Relaxed surfaces of Ca2KPdSbO6 (C2/c)

Miller indices refer to the conventional cell with roughly a = 9.3 Å, b = 9.7 Å, c = 6.8 Å, beta = 91.5°. A slab's termination, or an adsorbate's site, needn't be the most stable one. Unless it was free, the lattice is the bulk crystal's, which may come from another functional.

A (11-1) slab (12 Ca, 6 K, 36 O, 6 Pd and 6 Sb atoms), relaxed in r2SCAN+rVV10:
66
Lattice="6.8048 0 0 -0.2796 9.5268 0 0 0 28.6967" pbc="T T F"
K 0.2 7.971 7.859
O 0.341 3.694 8.116
O 2.166 6.18 8.103
Ca 2.54 1.701 8.22
Ca 4.953 4.727 8.585
O 0.573 0.85 8.722
O 4.877 6.9 8.671
O 2.866 9.113 8.746
O 4.697 2.187 8.846
Pd 1.888 4.525 9.189
Sb 3.141 7.243 9.457
Sb 6.611 2.414 9.557
Pd 4.552 0.405 9.927
O 1.735 2.739 10.237
O 3.342 5.335 10.373
O 5.845 3.912 10.543
O 1.541 7.445 10.567
Ca 1.426 0.093 11.023
O 4.045 8.279 11.029
O 6.062 1.173 11.069
K 6.061 6.442 11.152
Ca 3.837 3.161 11.382
Ca 2.518 6.428 12.46
O 2.315 1.404 12.835
K 0.288 3.308 12.805
Ca 5.049 0.005 12.928
O 0.183 8.574 12.904
O 4.82 2.207 13.441
O 3.021 4.272 13.35
O 4.659 6.761 13.426
O 0.602 5.815 13.548
Pd 1.651 9.366 14.076
Sb 3.143 2.501 14.348
Sb 6.405 7.265 14.348
Pd 4.355 5.163 14.621
O 5.404 8.715 15.149
O 3.264 0.731 15.347
O 1.466 2.796 15.256
O 1.347 7.768 15.271
Ca 1.237 4.998 15.768
O 5.823 5.955 15.792
K 5.997 1.695 15.892
O 3.971 3.599 15.862
Ca 3.488 8.101 16.237
Ca 2.449 1.842 17.315
K -0.054 8.087 17.545
O 0.224 3.83 17.627
Ca 4.859 4.909 17.673
O 1.961 6.251 17.668
O 4.465 7.085 18.13
O 0.44 1.091 18.153
O 2.664 9.195 18.324
O 4.551 2.264 18.459
Pd 1.733 4.598 18.77
Sb 6.479 2.589 19.14
Sb 2.865 7.287 19.24
Pd 4.398 0.478 19.508
O 1.589 2.816 19.851
O 5.712 4.153 19.975
O 3.14 5.416 19.95
O 1.129 7.629 20.026
Ca 1.333 0.276 20.111
Ca 3.746 3.302 20.477
O 5.944 1.308 20.581
O 3.84 8.35 20.594
K 5.806 6.558 20.838

A (111) slab (12 Ca, 6 K, 36 O, 6 Pd and 6 Sb atoms), relaxed in r2SCAN+rVV10 with the first 31 atoms held:
66
Lattice="6.8048 0 0 0.2529 9.5465 0 0 0 30.5882" pbc="T T F"
Ca 1.741 1.033 12.045
Pd 4.872 2.168 12.259
O 3.806 6.268 12.543
O 1.055 3.262 12.87
O 6.333 0.981 13.047
O 2.812 8.718 13.283
K 6.535 5.661 13.516
Ca 2.981 4.235 13.587
O 5.142 3.296 13.919
O 5.328 8.141 14.083
Sb 0.133 2.426 14.348
Sb 3.662 7.2 14.348
O 1.996 6.259 14.614
O 1.929 1.557 14.777
Ca 4.09 0.618 15.109
K 0.789 8.739 15.18
O 4.512 5.681 15.414
O 0.738 3.872 15.65
O 6.016 1.591 15.826
O 3.518 8.132 16.154
Pd 2.199 2.685 16.437
Ca 5.33 3.82 16.651
Ca 1.728 5.727 16.808
Pd 4.859 6.862 17.022
O 3.539 1.415 17.305
O 1.042 7.956 17.633
O 6.32 5.674 17.81
O 2.545 3.865 18.045
K 6.269 0.808 18.279
Ca 2.967 8.929 18.35
O 5.129 7.99 18.682
O 3.925 0.86 7.999
K 6.511 0.876 8.002
O 0.9 8.064 8.152
O 3.343 3.785 8.685
Ca 3.069 8.606 8.838
Sb 3.546 2.077 9.409
O 6.178 5.38 9.537
Sb 6.898 7.124 9.566
O 1.911 1.14 9.848
O 5.023 7.749 9.807
O 1.94 6.351 10.129
Ca 4.035 5.36 10.2
K 0.954 3.729 10.281
O 4.87 1.168 10.561
O 0.589 8.275 11.149
O 3.46 3.2 11.326
Pd 2.275 7.422 11.759
Ca 5.336 8.805 11.902
O 5.087 3.311 18.811
Sb 3.406 2.366 19.113
Sb 6.912 7.087 19.139
O 1.78 1.359 19.405
O 1.844 6.146 19.576
Ca 4.092 5.257 19.687
O 4.38 0.917 20.158
K 0.541 3.884 20.198
O 0.859 8.481 20.433
O 5.866 6.339 20.623
O 3.267 3.3 20.878
Pd 2.462 7.469 21.038
Ca 5.432 8.706 21.502
Ca 1.632 0.774 21.596
Pd 4.839 2.127 21.655
O 6.311 1.022 22.235
O 3.272 8.665 22.277

A (110) slab (8 Ca, 4 K, 24 O, 4 Pd and 4 Sb atoms), relaxed in r2SCAN+rVV10 with the first 16 atoms held:
44
Lattice="6.6868 0 0 0.0136 6.8048 0 0 0 28.4383" pbc="T T F"
O 3.818 1.735 12.146
O 1.41 3.263 12.399
K 5.029 6.272 12.49
Sb 3.35 3.402 13.002
K 1.672 0.533 13.515
O 5.291 3.542 13.606
O 2.882 5.07 13.859
Ca 0.729 4.089 14.58
O 3.041 2.553 14.832
O 6.226 6.017 14.77
Pd 5.015 2.202 15.12
O 0.302 1.928 15.482
Ca 4.072 5.335 15.778
O 1.947 6.329 16.286
Sb 6.68 0.133 16.402
O 4.74 0.742 16.518
O 6.119 5.269 7.935
Ca 0.963 3.575 8.109
O 0.127 1.412 8.178
Pd 4.875 2.031 8.327
O 3.072 2.893 8.462
Ca 4.084 4.91 9.086
O 1.912 5.834 9.252
Sb 6.688 6.556 9.306
O 4.725 0.386 9.519
Ca 2.685 1.369 10.22
O 6.381 4.881 10.531
O 0.509 0.841 10.858
Pd 1.655 4.593 10.882
O 3.639 4.304 11.222
Ca 5.988 2.71 11.487
Ca 2.598 1.702 17.182
O 6.402 5.109 17.246
Pd 1.702 4.752 17.517
O 3.644 4.208 17.765
O 0.419 0.926 18.1
Ca 6.048 2.973 18.166
O 1.509 3.296 18.79
O 3.501 1.644 19.342
K 5.048 6.327 19.473
Sb 3.367 3.539 19.687
O 5.225 3.73 20.043
K 1.534 0.321 20.459
O 2.726 4.941 20.736

A (010) slab (12 Ca, 6 K, 36 O, 6 Pd and 6 Sb atoms), relaxed in r2SCAN+rVV10:
66
Lattice="6.6868 0 0 0.0271 9.4333 0 0 0 28.9608" pbc="T T F"
O 6.068 2.912 7.819
K 1.685 4.717 7.761
O 3.989 6.521 7.819
Ca 4.18 1.66 8.294
Ca 5.877 7.774 8.294
Pd 1.672 0 8.95
O 6.37 0.449 8.994
O 2.007 2.06 8.977
O 1.364 7.373 8.977
O 3.688 8.984 8.994
Sb 0.066 2.4 9.529
Sb 3.305 7.034 9.529
O 4.809 2.687 10.243
O 0.334 4.313 10.192
Pd 5.029 4.717 10.205
O 3.037 5.12 10.192
O 5.248 6.746 10.243
Ca 2.639 3.045 11.224
Ca 0.731 6.388 11.224
K 5.015 0 11.344
O 0.569 1.871 11.326
O 2.802 7.563 11.326
O 3.812 1.774 12.707
O 6.245 7.659 12.707
K 1.672 0 12.77
Ca 5.967 3.007 12.847
Ca 4.091 6.427 12.847
O 3.658 4.255 13.773
O 6.4 5.179 13.773
Pd 1.685 4.717 13.859
O 1.407 2.694 13.956
O 1.964 6.739 13.956
Sb 3.35 2.358 14.48
Sb 0.02 7.075 14.48
O 5.293 2.022 15.004
O 4.764 7.411 15.004
Pd 5.015 0 15.101
O 3.043 0.462 15.187
O 0.328 8.971 15.187
Ca 0.734 1.71 16.114
Ca 2.637 7.723 16.114
K 5.029 4.717 16.191
O 2.888 2.942 16.254
O 0.483 6.491 16.254
O 6.131 2.846 17.635
K 1.685 4.717 17.617
O 3.926 6.587 17.635
Ca 4.061 1.672 17.736
Ca 5.996 7.761 17.736
O 1.891 2.029 18.718
O 1.479 7.404 18.718
Pd 1.672 0 18.756
O 6.366 0.404 18.769
O 3.691 9.03 18.769
Sb 6.635 2.317 19.432
Sb 3.423 7.116 19.432
O 4.694 2.656 19.984
O 0.331 4.267 19.966
Pd 5.029 4.717 20.011
O 3.04 5.166 19.966
O 5.364 6.777 19.984
Ca 2.52 3.057 20.666
Ca 0.85 6.376 20.666
O 0.632 1.804 21.142
O 2.738 7.629 21.142
K 5.015 0 21.199

A (112) slab (16 Ca, 8 K, 48 O, 8 Pd and 8 Sb atoms), relaxed in r2SCAN+rVV10 with the first 33 atoms held:
88
Lattice="6.8048 0 0 0.5191 15.1667 0 0 0 27.4043" pbc="T T F"
O 3.806 7.266 11.812
Ca 5.596 9.754 11.947
K 1.055 14.886 12.094
O 5.142 4.012 12.186
Ca 2.981 5.008 12.166
Sb 0.133 3.052 12.32
Ca 4.09 1.095 12.475
O 1.929 2.091 12.454
K 6.535 6.383 12.546
Ca 1.994 11.516 12.694
O 3.784 14.004 12.828
O 2.812 9.36 13.284
Pd 5.125 12.526 13.254
O 6.016 1.794 13.461
O 6.586 11.151 13.629
O 1.996 6.607 13.776
Sb 3.662 7.583 13.819
O 5.328 8.56 13.863
O 0.738 4.015 14.01
O 1.308 13.373 14.177
Pd 2.199 2.641 14.385
O 4.512 5.807 14.354
O 3.539 1.163 14.81
Ca 5.33 3.651 14.944
K 0.789 8.783 15.092
O 5.395 13.076 15.184
Ca 3.234 14.071 15.163
Sb 7.191 12.115 15.318
K 6.269 0.28 15.544
Ca 4.343 10.159 15.473
O 2.182 11.155 15.452
Ca 1.728 5.413 15.692
O 3.518 7.901 15.826
K 6.688 5.539 7.023
O 4.027 5.983 7.198
O 1.657 3.787 7.807
Sb 3.344 4.499 8.073
O 1.155 10.584 8.165
O 0.351 0.536 8.322
O 4.543 2.999 8.303
Pd 2.462 14.577 8.452
O 6.562 7.437 8.66
O 4.081 13.238 8.844
Ca 5.102 0.711 9.009
Sb 0.424 9.148 9.138
Ca 4.336 7.406 9.298
Ca 3.232 10.97 9.267
O 2.31 8.414 9.415
K 6.752 12.575 9.379
Ca 1.346 2.185 9.502
O 5.322 9.623 9.562
O 3.667 5.118 9.879
O 2.582 0.257 10.192
Pd 4.91 3.545 10.268
O 6.171 2.054 10.677
O 2.229 12.628 10.772
Sb 3.918 13.623 10.805
O 5.572 14.628 10.869
O 0.853 9.85 11.004
O 1.042 4.257 11.126
Pd 2.447 8.717 11.387
O 4.764 11.871 11.362
Pd 4.94 6.524 16.238
O 2.514 3.301 16.252
O 6.284 10.832 16.445
O 6.517 5.401 16.633
O 1.788 0.54 16.843
Sb 3.412 1.595 16.863
O 5.077 2.665 16.852
O 1.015 13.085 16.961
O 4.941 15.102 17.345
Pd 2.602 11.714 17.38
O 3.767 10.15 17.708
Ca 5.417 12.921 17.945
O 2.059 5.543 18.044
O 5.22 7.101 18.122
Ca 3.096 8.086 18.111
K 0.577 2.713 18.262
Ca 4.113 4.257 18.393
Sb 0.211 6.149 18.473
Ca 1.854 14.332 18.64
O 3.311 2.051 18.801
K 6.16 9.772 18.805
O 0.968 7.837 18.904
O 3.357 12.735 18.873
Pd 4.752 0.502 19.216
O 6.167 4.78 19.448
O 6.551 14.264 19.454

A (221) slab (16 Ca, 8 K, 48 O, 8 Pd and 8 Sb atoms), relaxed in r2SCAN+rVV10 with the first 37 atoms held:
88
Lattice="6.8048 0 0 0.2396 15.0155 0 0 0 27.7158" pbc="T T F"
O 0.738 3.33 11.606
O 5.315 12.843 11.794
Pd 4.859 6.6 11.959
K 6.522 10.311 12.043
Ca 4.09 0.072 12.125
Ca 1.728 5.456 12.116
O 1.042 7.831 12.191
Sb 3.649 12.035 12.344
O 6.016 1.222 12.497
Ca 5.33 3.598 12.572
Ca 2.967 8.982 12.562
K 0.776 13.758 12.645
Pd 2.199 2.453 12.729
O 1.982 11.227 12.894
O 6.32 5.724 13.082
O 5.129 8.197 13.175
O 4.499 10.932 13.836
O 3.505 13.491 13.761
O 2.545 4.083 13.88
Sb 0.12 7.508 13.858
O 3.539 1.525 13.955
O 1.915 6.819 14.54
O 0.725 9.291 14.634
O 5.062 3.789 14.822
Pd 4.846 12.562 14.987
K 6.269 1.257 15.071
Ca 1.715 11.418 15.144
Ca 4.077 6.034 15.153
O 1.028 13.793 15.219
Sb 3.396 2.981 15.372
O 6.003 7.184 15.525
Ca 5.316 9.56 15.6
Ca 2.954 14.944 15.59
K 0.523 4.704 15.673
Pd 2.185 8.415 15.757
O 1.729 2.173 15.922
O 6.306 11.686 16.11
Sb 0.494 10.771 7.536
K 6.498 3.987 8.339
O 3.865 4.35 8.26
O 4.645 7.15 8.325
O 4.092 14.045 8.261
O 1.826 9.807 8.64
O 0.883 12.403 8.612
O 5.773 10.427 8.652
Pd 4.691 0.55 9.06
O 1.194 1.762 9.149
Ca 3.986 9.143 9.096
Ca 1.986 14.422 9.117
Sb 3.598 5.908 9.309
Ca 5.371 12.673 9.52
K 0.325 7.69 9.63
O 1.758 5.502 9.706
Ca 2.989 3.001 9.793
Pd 2.28 11.454 9.792
O 6.499 14.791 10.041
O 5.252 2.275 10.057
O 3.509 7.473 10.744
Sb 0.15 1.552 10.811
O 4.324 4.957 10.922
O 3.761 10.582 10.907
O 2.75 13.086 10.859
O 1.923 0.833 11.529
O 5.121 14.163 16.154
O 3.332 4.447 16.736
O 4.29 1.903 16.801
O 2.733 10.069 16.76
O 3.554 7.577 16.92
Sb 6.897 13.461 16.917
O 0.541 0.21 17.63
O 1.803 12.745 17.642
Pd 4.859 3.58 17.909
O 5.292 9.545 17.975
Ca 4.051 12.017 17.95
Ca 1.499 2.52 18.238
K 6.684 7.162 18.217
O 1.139 4.721 18.357
Sb 3.464 9.111 18.392
Ca 5.012 0.614 18.587
Ca 2.95 5.864 18.57
O 5.849 13.249 18.557
Pd 2.326 14.5 18.634
O 5.112 5.216 18.706
O 6.116 2.537 18.796
O 2.876 0.991 19.423
O 2.39 7.901 19.355
O 3.184 10.67 19.44
K 0.551 10.968 19.394

A (210) slab (20 Ca, 10 K, 60 O, 10 Pd and 10 Sb atoms), relaxed in r2SCAN+rVV10 with the first 46 atoms held:
110
Lattice="6.6868 0 0 0.0271 21.7698 0 0 0 27.253" pbc="T T F"
Sb 3.35 3.232 11.501
Sb 0.02 14.117 11.501
O 1.961 13.503 11.581
Ca 2.642 15.835 11.593
O 3.673 18.773 11.623
O 2.882 5.084 11.794
Pd 5.029 9.218 11.762
O 5.291 3.554 12.031
O 0.316 9.07 12.191
K 5.042 21.104 12.243
Ca 5.985 17.393 12.343
O 6.226 6.268 12.363
Ca 0.729 4.377 12.785
O 0.488 15.502 12.764
K 1.672 0.666 12.884
O 6.398 12.699 12.936
O 1.423 18.216 13.097
O 3.832 16.686 13.334
Pd 1.685 12.552 13.365
O 3.041 2.996 13.505
Ca 4.072 5.935 13.534
O 4.753 8.267 13.547
Sb 6.694 7.653 13.626
Sb 3.364 18.538 13.626
O 1.947 7.038 13.706
Ca 2.628 9.37 13.719
O 3.659 12.309 13.748
Pd 5.015 2.753 13.888
O 2.896 20.389 13.919
O 5.304 18.859 14.156
O 0.302 2.606 14.317
K 5.029 14.639 14.369
Ca 5.972 10.928 14.468
O 6.239 21.573 14.489
O 0.475 9.038 14.89
Ca 0.742 19.682 14.91
K 1.685 15.972 15.01
O 6.385 6.235 15.062
O 1.41 11.752 15.222
Pd 1.672 6.088 15.491
O 3.818 10.222 15.459
O 3.055 18.302 15.63
O 4.74 1.803 15.672
Ca 4.086 21.24 15.659
Sb 6.68 1.188 15.752
Sb 3.35 12.073 15.752
O 0.152 19.44 7.636
O 5.412 17.129 8.375
K 2.038 14.01 8.631
O 3.071 8.109 8.706
Ca 0.824 17.466 8.777
O 6.617 4.36 9.027
Sb 0.052 20.546 9.124
Pd 1.722 3.811 9.205
O 4.854 20.975 9.219
O 2.571 11.35 9.293
Ca 4.096 18.668 9.317
Ca 2.949 0.396 9.472
O 0.621 0.568 9.469
Sb 3.488 9.724 9.472
O 2.989 16.511 9.47
O 2.051 19.981 9.518
O 3.739 3.332 9.553
K 4.666 5.83 9.607
Pd 4.939 15.889 9.757
O 5.346 10 9.908
Ca 5.958 2.422 9.961
O 0.3 15.472 10.062
O 6.205 12.699 10.264
K 1.321 6.836 10.412
O 6.482 19.256 10.668
Ca 0.701 10.998 10.797
O 1.394 2.974 11.014
O 3.752 1.333 11.32
Pd 1.718 19.086 11.257
O 3.052 9.592 11.383
Ca 4.104 12.498 11.444
O 4.733 14.621 11.502
O 1.968 0.685 15.751
Ca 2.597 2.807 15.809
O 3.649 5.713 15.87
O 2.948 13.973 15.933
Pd 5.009 17.99 15.996
O 5.306 12.332 16.239
Ca 5.999 4.307 16.456
O 0.245 17.819 16.585
K 5.379 8.469 16.841
O 0.495 2.607 16.989
O 6.428 21.604 17.191
O 1.355 5.306 17.345
Ca 0.742 12.883 17.292
Pd 1.789 21.186 17.496
K 2.034 9.476 17.646
O 2.961 11.974 17.7
O 4.677 17.094 17.735
Sb 3.213 5.581 17.781
O 6.08 14.737 17.784
Ca 3.752 14.909 17.781
O 3.738 20.565 17.783
Ca 2.632 18.408 17.936
O 4.129 3.955 17.96
Pd 4.978 11.495 18.048
O 1.874 16.101 18.034
Sb 6.676 16.53 18.129
O 0.083 10.945 18.226
O 3.629 7.197 18.547
Ca 5.904 19.609 18.476
K 4.662 1.296 18.622
O 1.316 19.946 18.878
O 6.575 17.635 19.617

A (310) slab (16 Ca, 8 K, 48 O, 8 Pd and 8 Sb atoms), relaxed in r2SCAN+rVV10 with the first 33 atoms held:
88
Lattice="6.6868 0 0 0.0136 15.4523 0 0 0 27.4534" pbc="T T F"
O 3.659 3.013 11.787
Ca 0.742 10.476 11.924
K 5.029 5.407 12.081
O 4.767 14.434 12.143
Ca 2.628 0.099 12.162
Sb 0.02 13.837 12.307
K 1.685 6.815 12.532
Ca 4.086 12.123 12.452
O 1.961 13.239 12.47
Ca 5.972 1.745 12.69
O 3.055 9.208 12.826
Pd 5.029 9.02 13.239
O 1.41 2.664 13.323
O 0.488 15.382 13.368
O 0.316 8.933 13.685
O 3.818 1.181 13.769
Sb 3.35 3.055 13.804
O 2.882 4.929 13.839
O 6.398 12.63 13.923
O 6.226 6.181 14.24
O 5.291 3.447 14.284
Pd 1.685 12.543 14.369
O 3.659 12.355 14.782
Ca 0.729 4.366 14.918
O 4.753 8.324 15.138
K 5.029 14.748 15.076
Ca 2.628 9.44 15.156
Sb 0.007 7.726 15.301
Ca 4.072 6.012 15.446
K 1.672 0.704 15.527
O 1.947 7.128 15.465
Ca 5.972 11.086 15.684
O 3.041 3.097 15.821
O 2.575 1.309 7.459
O 3.214 13.502 7.555
Sb 3.561 15.256 7.973
O 6.059 2.966 8.134
O 0.014 9.965 8.238
O 5.394 0.239 8.331
Pd 1.797 9.376 8.446
K 4.716 11.46 8.667
Ca 0.714 1.339 8.864
O 3.792 8.817 8.881
Ca 2.942 6.438 9.145
Sb 6.567 4.424 9.226
O 0.622 6.171 9.194
K 1.314 12.554 9.235
O 4.712 5.012 9.284
Ca 3.935 2.835 9.362
O 1.805 3.647 9.397
Ca 6.035 8.196 9.432
O 3.134 0.146 9.866
Pd 5.114 15.191 10.3
O 1.465 8.752 10.368
O 0.385 15.033 10.653
Sb 3.413 9.135 10.847
O 2.932 11.024 10.765
O 6.41 3.414 10.943
O 3.778 7.235 10.98
O 6.211 12.318 11.206
O 5.335 9.548 11.298
Pd 1.671 3.19 11.371
Pd 4.99 2.865 16.235
O 1.376 12.05 16.293
O 0.448 9.286 16.384
O 2.949 14.348 16.689
O 0.228 2.79 16.828
O 3.735 10.517 16.813
Sb 3.304 12.429 16.801
O 6.388 6.554 16.92
O 5.263 12.739 17.244
Pd 1.736 6.194 17.323
O 3.69 5.624 17.654
K 4.795 8.404 18.002
O 4.649 2.269 18.092
Ca 2.595 3.535 18.125
Ca 0.695 13.493 18.196
Ca 3.717 0.039 18.418
O 6.041 15.378 18.353
O 1.841 1.263 18.493
Sb 6.647 1.725 18.533
Ca 5.845 4.827 18.494
K 1.6 10.119 18.683
O 2.876 12.602 18.721
O 1.276 5.2 18.888
Pd 4.904 12.241 19.181
O 0.022 11.89 19.541
O 6.572 3.008 19.869

A (510) slab (24 Ca, 12 K, 72 O, 12 Pd and 12 Sb atoms), relaxed in r2SCAN+rVV10 with the first 49 atoms held:
132
Lattice="6.6868 0 0 0.0136 24.9742 0 0 0 26.8075" pbc="T T F"
O 2.896 10.426 11.485
O 3.673 17.911 11.531
K 5.042 20.322 11.536
O 0.488 5.406 11.617
Sb 3.364 8.561 11.675
O 6.239 11.716 11.734
K 1.699 21.774 11.815
O 3.069 24.186 11.82
O 3.832 6.696 11.865
O 5.304 9.007 12.105
Ca 2.642 15.062 12.252
Pd 5.042 24.048 12.252
O 4.767 13.952 12.367
O 6.398 2.74 12.498
Ca 0.742 9.996 12.624
Sb 0.02 13.378 12.601
Ca 5.985 16.76 12.579
O 0.329 24.016 12.705
O 1.961 12.804 12.836
Pd 1.685 2.708 12.951
Ca 4.086 11.694 12.951
O 1.423 17.749 13.098
O 2.896 20.059 13.338
O 3.659 2.57 13.383
K 5.029 4.982 13.388
O 0.488 15.039 13.469
Sb 3.364 18.195 13.528
O 6.239 21.35 13.586
K 1.685 6.433 13.667
O 3.055 8.845 13.672
O 3.832 16.33 13.718
O 5.304 18.641 13.958
Pd 5.029 8.707 14.105
Ca 2.642 24.696 14.105
O 4.767 23.585 14.22
Ca 5.972 1.419 14.431
O 6.398 12.374 14.351
Ca 0.742 19.629 14.477
Sb 0.02 23.011 14.454
O 0.316 8.675 14.557
O 1.961 22.438 14.688
Pd 1.685 12.341 14.804
Ca 4.086 21.327 14.803
O 1.41 2.408 14.95
O 2.882 4.719 15.191
O 3.659 12.203 15.236
K 5.029 14.615 15.241
O 0.488 24.673 15.322
Sb 3.35 2.854 15.381
O 2.341 15.325 7.272
O 6.143 17.49 7.81
K 5.052 0.954 7.883
O 4.12 23.3 8.017
K 1.805 2.806 8.079
O 3.462 12.386 8.094
O 3.214 4.889 8.216
Sb 3.529 14.215 8.158
Ca 3.119 21.148 8.418
O 5.27 15.008 8.475
Pd 5.03 4.801 8.613
O 0.836 20.698 8.622
Ca 0.732 15.88 8.788
Sb 0.025 18.995 8.784
O 4.887 19.699 8.829
O 6.522 8.521 8.917
O 0.347 4.681 9.039
O 1.887 18.1 9.078
Ca 6.081 22.559 9.105
Ca 4.103 17.5 9.233
Pd 1.652 8.361 9.289
K 4.91 10.458 9.338
O 2.949 0.779 9.46
O 1.44 23.415 9.533
O 3.639 8.265 9.732
O 6.271 2.039 9.845
K 1.486 11.744 9.804
Sb 3.348 23.873 9.781
O 3.08 14.88 9.964
Ca 2.586 5.509 10.317
O 3.842 22.014 10.257
O 5.306 24.388 10.295
O 4.759 4.231 10.51
Pd 5.059 14.559 10.464
Ca 5.917 7.13 10.642
O 6.434 18.138 10.586
Sb 0.046 3.728 10.741
Ca 0.805 0.39 10.813
O 0.33 14.4 10.82
O 1.969 3.097 10.981
Ca 4.097 2.017 11.089
Pd 1.694 17.978 11.087
O 1.396 8.156 11.257
O 6.103 6.061 15.533
O 2.972 18.344 15.474
O 3.774 0.95 15.61
K 1.692 16.073 15.596
O 5.324 3.195 15.773
Pd 4.952 18.189 15.939
O 4.789 8.428 16.07
Ca 2.615 9.245 16.1
Ca 0.797 4.437 16.215
O 6.39 22.015 16.208
Ca 5.921 10.804 16.301
Sb 0.016 7.691 16.432
O 1.87 7.025 16.502
Ca 3.974 6.15 16.629
O 0.167 18.132 16.573
Pd 1.722 21.653 16.62
O 1.43 12.127 16.773
O 3.685 21.123 17.026
K 4.64 23.941 16.987
O 0.583 9.358 17.205
Sb 3.4 12.383 17.227
O 3.033 3.11 17.332
O 5.244 12.967 17.349
K 1.344 1.133 17.433
O 3.797 10.612 17.63
Ca 2.607 19.149 17.683
Pd 4.986 3.234 17.802
O 4.577 17.693 17.806
Ca 5.82 20.555 17.968
O 5.804 6.917 18.078
Ca 0.398 13.631 18.249
O 2.721 13.967 18.152
O 0.138 3.497 18.287
O 1.25 20.777 18.286
Sb 6.568 17.413 18.44
O 1.78 17.023 18.48
O 6.005 15.586 18.729
Ca 3.664 15.878 18.794
Pd 6.449 5.292 18.91
O 6.267 18.829 19.596

A (241) slab (20 Ca, 10 K, 60 O, 10 Pd and 10 Sb atoms), relaxed in r2SCAN+rVV10 with the first 41 atoms held:
110
Lattice="9.5309 0 0 4.7144 15.6953 0 0 0 26.2066" pbc="T T F"
O 7.837 0.478 11.758
O 4.408 12.92 11.808
O 8.565 3.123 11.879
Ca 7.321 5.152 11.854
O 3.539 10.317 11.917
O 9.333 12.961 11.896
Ca 10.354 15.214 11.861
K 8.773 10.202 11.963
O 6.316 11.012 11.97
Sb 9.631 1.393 12.069
O 5.112 5.521 12.242
O 8.129 7.469 12.168
O 10.906 8.165 12.222
K 5.672 8.279 12.175
Ca 4.091 3.268 12.278
O 10.037 5.562 12.331
Ca 7.124 13.329 12.284
O 5.88 15.358 12.259
O 1.893 2.308 12.38
Pd 2.743 0.603 13.112
Pd 2.139 6.486 13.094
Sb 4.798 11.392 13.103
O 2.989 4.781 13.827
O 4.375 1.528 13.876
Ca 10.322 3.821 13.929
O 3.716 7.426 13.948
Ca 12.003 9.455 13.922
O 9.301 1.568 13.965
K 13.455 14.505 14.031
O 8.221 14.62 13.985
O 10.998 15.315 14.039
Sb 4.782 5.696 14.137
O 12.811 11.772 14.236
K 10.353 12.582 14.244
O 5.847 3.966 14.327
Ca 8.772 7.571 14.346
O 9.793 9.824 14.31
O 6.057 12.468 14.29
Ca 7.091 1.937 14.353
O 6.575 6.611 14.448
O 5.188 9.865 14.399
K 9.602 15.01 7.312
O 5.569 3.572 7.48
Sb 5.156 8.63 7.561
O 3.67 1.41 8.114
O 9.732 12.531 8.084
O 5.914 6.92 8.214
O 6.816 9.515 8.208
Ca 7.007 4.966 8.313
Ca 8.865 10.508 8.432
O 5.09 13.088 8.776
Sb 4.786 2.692 8.952
Pd 7.582 7.783 9.042
Pd 6.857 13.672 9.147
O 4.235 9.141 9.158
O 8.338 6.038 9.835
O 9.196 8.686 9.8
O 7.717 12.021 9.832
O 8.621 14.567 9.789
K 4.003 5.989 9.933
O 11.179 6.798 9.903
Ca 5.453 11.134 9.876
K 10.446 4.001 9.988
Sb 9.671 12.872 9.982
Ca 2.686 0.865 10.082
O 0.445 1.159 10.145
O 3.4 3.394 10.069
O 6.214 3.803 10.107
O 10.63 11.084 10.227
O 5.361 1.318 10.294
Ca 11.804 9.115 10.276
O 11.456 13.739 10.286
Ca 13.609 14.597 10.264
Pd 6.987 2.192 11.033
Sb 9.657 7.09 11.023
Pd 12.253 12.013 11.078
Pd 7.447 4.9 15.126
Pd 6.854 10.785 15.14
Sb 4.765 0.004 15.214
O 9.111 5.759 15.805
O 7.665 9.042 15.891
O 8.209 3.299 16.033
O 4.439 5.94 16.048
Ca 5.522 8.226 15.968
O 8.472 11.701 15.984
Ca 7.256 13.747 15.963
O 1.47 3.684 16.132
K 3.903 3.03 16.231
Ca 2.199 6.243 16.173
Sb 9.44 9.923 16.233
O 3.213 0.363 16.257
O 6.046 1.086 16.343
O 10.538 8.238 16.394
O 11.335 10.794 16.358
O 9.876 14.134 16.428
K 0.741 0.91 16.461
Ca 4.033 11.985 16.489
O 5.183 13.874 16.469
Pd 12.277 9.192 17.017
Sb 9.606 4.405 17.22
Pd 11.585 14.958 17.214
O 4.486 9.777 17.395
Ca 10.128 12.312 17.813
O 12.121 13.252 17.777
O 8.187 0.346 17.935
Ca 7.239 2.264 17.882
O 10.725 5.681 18.07
O 9.348 10.212 18.13
O 8.672 3.706 18.688
K 9.629 7.793 18.983
